Relaxed structures: Pmn21 Cu3PSe4(010) on P-3m1 ZrS2(0001)

1 cell of Cu3PSe4(010) on 4 of ZrS2(0001), with [001] along [1-100]; the film is strained by +0.2% and −3.7% in the plane and +2.0% along its normal. The learned potential PET-MAD placed the film on the substrate, for up to three pairs of terminations. DFT then relaxed up to 6 Å on each side of the interface, with the rest of the substrate held and the rest of the film rigid, and the same atoms of each slab alone.

The interface (24 Cu, 8 P, 32 S, 32 Se and 16 Zr atoms), relaxed in r2SCAN+rVV10:
112
Lattice="0 6.3703 0 -7.3558 0 0 0 0 61.44" pbc="T T F"
S -5.518 1.054 6.822
S -1.84 1.054 6.822
S -3.679 4.239 6.822
S -0.001 4.239 6.822
Zr -5.521 3.173 8.26
Zr -1.843 3.173 8.26
Zr -3.681 6.358 8.26
Zr -0.004 6.358 8.26
S -3.678 2.119 9.694
S 0 2.119 9.694
S -5.517 5.305 9.694
S -1.839 5.305 9.694
S -5.517 1.062 12.616
S -1.839 1.062 12.616
S -3.678 4.247 12.616
S 0 4.247 12.616
Zr -3.678 0 14.057
Zr 0 0 14.057
Zr -5.517 3.185 14.057
Zr -1.839 3.185 14.057
S -3.678 2.123 15.497
S 0 2.123 15.497
S -5.517 5.309 15.497
S -1.839 5.309 15.497
S -5.517 1.062 18.472
S -1.839 1.062 18.472
S -3.678 4.247 18.472
S 0 4.247 18.472
Zr -3.678 0 19.913
Zr 0 0 19.913
Zr -5.517 3.185 19.913
Zr -1.839 3.185 19.913
S -3.678 2.123 21.354
S 0 2.123 21.354
S -5.517 5.309 21.354
S -1.839 5.309 21.354
S -5.528 1.052 24.285
S -1.844 1.052 24.285
S -3.686 4.316 24.268
S -0.008 4.303 24.262
Zr -3.686 0.045 25.747
Zr -0.008 0.033 25.738
Zr -5.523 3.205 25.66
Zr -1.85 3.205 25.66
S -3.686 2.182 27.085
S -0.009 2.177 27.111
S -5.533 5.313 27.247
S -1.841 5.313 27.247
Cu -5.517 5.617 29.562
Cu -1.863 5.616 29.561
Se -5.515 1.614 29.741
Se -1.863 1.613 29.743
Se -3.69 4.581 30.678
P -3.69 2.289 30.788
Se -0.012 4.725 30.871
Cu -0.011 2.356 31.017
Se -3.692 1.513 32.905
Cu -3.691 5.501 32.858
P -0.013 5.546 32.994
Se -0.015 1.429 33.175
Cu -5.47 2.451 34.109
Cu -1.916 2.454 34.107
Se -5.558 4.794 34.162
Se -1.823 4.796 34.162
Se -5.496 1.577 36.329
Se -1.891 1.586 36.328
Cu -5.577 5.588 36.44
Cu -1.792 5.588 36.438
P -3.695 2.33 37.468
Se -3.692 4.594 37.46
Cu -0.016 2.297 37.628
Se -0.012 4.685 37.724
Se -3.685 1.501 39.567
Cu -3.691 5.486 39.665
Se -0.012 1.408 39.833
P -0.011 5.514 39.821
Cu -5.467 2.4 40.852
Cu -1.897 2.403 40.852
Se -5.565 4.767 40.964
Se -1.813 4.762 40.962
Se -5.496 1.577 43.1
Se -1.891 1.586 43.1
Cu -5.577 5.588 43.212
Cu -1.792 5.588 43.21
P -3.695 2.33 44.24
Se -3.692 4.594 44.231
Cu -0.016 2.297 44.4
Se -0.012 4.685 44.496
Se -3.685 1.501 46.339
Cu -3.691 5.486 46.437
Se -0.012 1.408 46.605
P -0.011 5.514 46.593
Cu -5.467 2.4 47.623
Cu -1.897 2.403 47.624
Se -5.565 4.767 47.735
Se -1.813 4.762 47.734
Se -5.496 1.577 49.872
Se -1.891 1.586 49.872
Cu -5.622 5.585 49.98
Cu -1.772 5.59 49.979
P -3.695 2.312 50.946
Se -3.696 4.577 50.938
Se -0.02 4.72 51.314
Cu -0.017 2.314 51.35
Se -3.693 1.342 52.954
Cu -3.688 5.034 53.25
P -0.012 5.57 53.434
Se -0.017 1.475 53.624
Cu -5.392 2.774 53.636
Cu -1.999 2.781 53.635
Se -5.611 4.842 54.632
Se -1.766 4.844 54.632

The strained slab of Pmn21 Cu3PSe4(010) alone (24 Cu, 8 P and 32 Se atoms), relaxed in r2SCAN+rVV10:
64
Lattice="0 6.3703 0 -7.3558 0 0 0 0 38.4" pbc="T T F"
Se -5.483 1.63 6.635
Se -1.908 1.63 6.636
Se -3.696 4.599 7.596
Cu -5.647 5.901 7.566
Cu -1.744 5.901 7.567
P -3.696 2.325 7.808
Cu -0.017 1.994 7.996
Se -0.018 4.517 8.285
Cu -3.696 5.503 9.821
Se -3.696 1.519 9.933
Se -0.018 1.395 10.3
P -0.017 5.482 10.309
Cu -1.937 2.42 11.25
Cu -5.455 2.418 11.252
Se -5.491 4.781 11.348
Se -1.9 4.782 11.348
Se -5.5 1.572 13.492
Se -1.895 1.581 13.492
Cu -5.581 5.584 13.604
Cu -1.796 5.583 13.602
P -3.699 2.325 14.632
Se -3.696 4.59 14.623
Cu -0.02 2.293 14.792
Se -0.016 4.681 14.887
Se -3.689 1.496 16.73
Cu -3.695 5.481 16.828
Se -0.016 1.403 16.997
P -0.015 5.51 16.985
Cu -5.471 2.395 18.015
Cu -1.901 2.398 18.016
Se -5.569 4.762 18.127
Se -1.817 4.757 18.126
Se -5.5 1.572 20.264
Se -1.895 1.581 20.264
Cu -5.581 5.584 20.375
Cu -1.796 5.583 20.374
P -3.699 2.325 21.404
Se -3.696 4.59 21.395
Cu -0.02 2.293 21.564
Se -0.016 4.681 21.659
Se -3.689 1.496 23.502
Cu -3.695 5.481 23.6
Se -0.016 1.403 23.769
P -0.015 5.51 23.757
Cu -5.471 2.395 24.787
Cu -1.901 2.398 24.788
Se -5.569 4.762 24.899
Se -1.817 4.757 24.898
Se -5.5 1.572 27.036
Se -1.895 1.581 27.035
Cu -5.626 5.58 27.144
Cu -1.776 5.585 27.143
P -3.698 2.308 28.109
Se -3.7 4.573 28.102
Cu -0.021 2.31 28.514
Se -0.024 4.715 28.477
Se -3.697 1.337 30.118
Cu -3.692 5.03 30.414
P -0.016 5.566 30.598
Se -0.021 1.47 30.787
Cu -5.396 2.77 30.8
Cu -2.003 2.776 30.799
Se -5.615 4.838 31.795
Se -1.77 4.839 31.795
